Relaxed structures: LaAgSeTe

In LaAgSeTe, one Te atom in 8 was replaced by S or I. All runs used one cell of 32 atoms, in which the atoms and the lattice relaxed.

LaAgSeTe (P21/c), relaxed in r2SCAN:
{"group": "P2_1/c", "cell": {"a": 6.86, "b": 8.029, "c": 7.912, "beta": 95.4}, "sites": [["Ag", "4e", 0.0553, 0.6711, 0.5331], ["La", "4e", 0.3398, 0.033, 0.717], ["Se", "4e", 0.4286, 0.7283, 0.4966], ["Te", "4e", 0.1313, 0.0941, 0.287]]}

LaAgSeTe (P21/c), relaxed in PBEsol:
{"group": "P2_1/c", "cell": {"a": 6.665, "b": 7.904, "c": 7.798, "beta": 94.9}, "sites": [["Ag", "4e", 0.0452, 0.6761, 0.5309], ["La", "4e", 0.3389, 0.0314, 0.7168], ["Se", "4e", 0.4255, 0.727, 0.4976], ["Te", "4e", 0.1425, 0.0876, 0.2857]]}

S substituting for Te in LaAgSeTe (P21/c), 1 in 8, relaxed in r2SCAN:
32
Lattice="6.1018 -0.0478 7.8238 -6.9597 8.0181 -0.0232 -6.8457 -7.922 -0.0136" pbc="T T T"
Se -3.924 -1.821 0.006
Se -2.973 1.83 0.009
Se -9.913 1.873 0.014
Ag -6.503 -1.332 0.248
Ag -6.442 6.81 0.384
Te -7.975 -3.2 1.639
Te -7.913 4.813 1.578
La -4.856 -4.368 1.672
La -4.739 3.751 1.66
La -9.395 -0.231 2.203
La -2.393 -0.238 2.206
Te -6.263 0.801 2.239
S 0.416 0.886 2.2
Ag -0.763 2.577 3.641
Ag -7.762 2.689 3.579
Se -4.316 -2.173 3.812
Se -4.395 5.881 3.848
Se -3.385 -5.851 3.884
Se -3.366 2.191 3.914
Ag -6.92 -2.578 4.163
Ag -0.02 -2.621 4.154
Te -1.452 -0.744 5.542
La -5.129 0.276 5.533
Te -8.327 -0.704 5.615
La 1.749 0.227 5.619
Te 0.308 -4.757 6.113
La -2.963 -3.715 6.073
Te 0.257 3.211 6.142
La -3.018 4.279 6.126
Ag -1.093 -6.531 7.641
Ag -1.213 1.366 7.552
Se -4.681 -1.777 7.759

S substituting for Te in LaAgSeTe (P21/c), 1 in 8, relaxed in PBEsol:
32
Lattice="5.9279 -0.0398 7.77 -6.7158 7.8945 -0.0511 -6.6195 -7.8119 -0.0451" pbc="T T T"
Se -3.817 -1.777 -0.011
Se -9.546 1.823 -0.043
Se -2.843 1.795 -0.013
Ag -6.371 -1.367 0.179
Ag -6.321 6.625 0.313
La -4.643 -4.267 1.642
Te -7.774 -3.209 1.606
La -4.58 3.702 1.623
Te -7.752 4.672 1.558
La -9.084 -0.218 2.127
La -2.327 -0.21 2.171
Te -5.942 0.711 2.17
S 0.511 0.828 2.176
Ag -7.37 2.584 3.539
Ag -0.637 2.486 3.614
Se -3.213 -5.744 3.832
Se -4.178 -2.147 3.768
Se -4.247 5.776 3.793
Se -3.213 2.173 3.853
Ag -6.751 -2.5 4.072
Ag -0.081 -2.543 4.093
Te -1.466 -0.671 5.487
Te -8.114 -0.638 5.531
La -4.937 0.258 5.461
La 1.716 0.22 5.558
La -2.826 -3.671 6.005
La -2.882 4.202 6.041
Te 0.4 -4.629 6.051
Te 0.351 3.227 6.066
Ag -1.052 1.389 7.493
Ag -0.94 -6.408 7.591
Se -4.519 -1.746 7.665

I substituting for Te in LaAgSeTe (P21/c), 1 in 8, relaxed in r2SCAN:
32
Lattice="6.1013 0.0334 8.0766 -6.7868 7.9977 -0.0745 -6.8436 -8.046 -0.0989" pbc="T T T"
Se -10.692 -1.856 -0.121
Se -9.736 1.798 -0.047
Se -2.893 1.84 0.023
Ag -6.453 6.389 -0.044
Ag -6.495 -1.378 0.151
Te -7.823 -3.314 1.588
La -4.55 -4.202 1.715
La -4.602 3.773 1.733
Te -7.866 4.797 1.659
La -9.26 -0.308 2.143
La -2.683 -0.257 2.215
Te -6.087 0.75 2.212
I 0.613 0.788 2.292
Ag -7.488 2.627 3.673
Ag -0.748 2.769 3.826
Se -4.244 5.882 3.916
Se -3.305 -5.877 3.963
Se -4.25 -2.184 3.955
Se -3.289 2.174 3.994
Ag -6.823 -2.611 4.119
Ag -0.032 -2.652 4.278
Te -8.28 -0.801 5.549
Te -1.401 -0.729 5.689
La -4.942 0.248 5.727
La 1.879 0.275 5.846
La -2.909 -3.756 6.212
La -2.936 4.246 6.199
Te 0.328 -4.774 6.306
Te 0.36 3.264 6.314
Ag -1.116 -6.764 7.535
Ag -1.039 1.389 7.754
Se 2.196 -1.816 8.001

I substituting for Te in LaAgSeTe (P21/c), 1 in 8, relaxed in PBEsol:
32
Lattice="5.9664 0.0261 7.9335 -6.6321 7.8858 -0.0835 -6.6692 -7.9178 -0.1077" pbc="T T T"
Se -10.447 -1.801 -0.137
Se -9.492 1.774 -0.076
Se -2.811 1.8 0.014
Ag -6.348 6.308 -0.041
Ag -6.379 -1.389 0.129
Te -7.71 -3.297 1.545
Te -7.731 4.675 1.602
La -4.478 -4.14 1.661
La -4.504 3.727 1.68
La -9.032 -0.277 2.092
La -2.565 -0.252 2.176
Te -5.884 0.698 2.167
I 0.677 0.733 2.261
Ag -7.258 2.566 3.602
Ag -0.662 2.677 3.756
Se -4.156 5.787 3.846
Se -3.195 -5.768 3.881
Se -4.159 -2.16 3.87
Se -3.183 2.151 3.904
Ag -6.705 -2.539 4.025
Ag -0.068 -2.578 4.18
Te -8.127 -0.728 5.434
Te -1.419 -0.673 5.574
La -4.845 0.24 5.588
La 1.817 0.261 5.726
La -2.813 -3.705 6.093
La -2.833 4.179 6.086
Te 0.396 -4.652 6.191
Te 0.421 3.264 6.204
Ag -1.015 -6.616 7.43
Ag -0.961 1.396 7.618
Se 2.144 -1.783 7.86
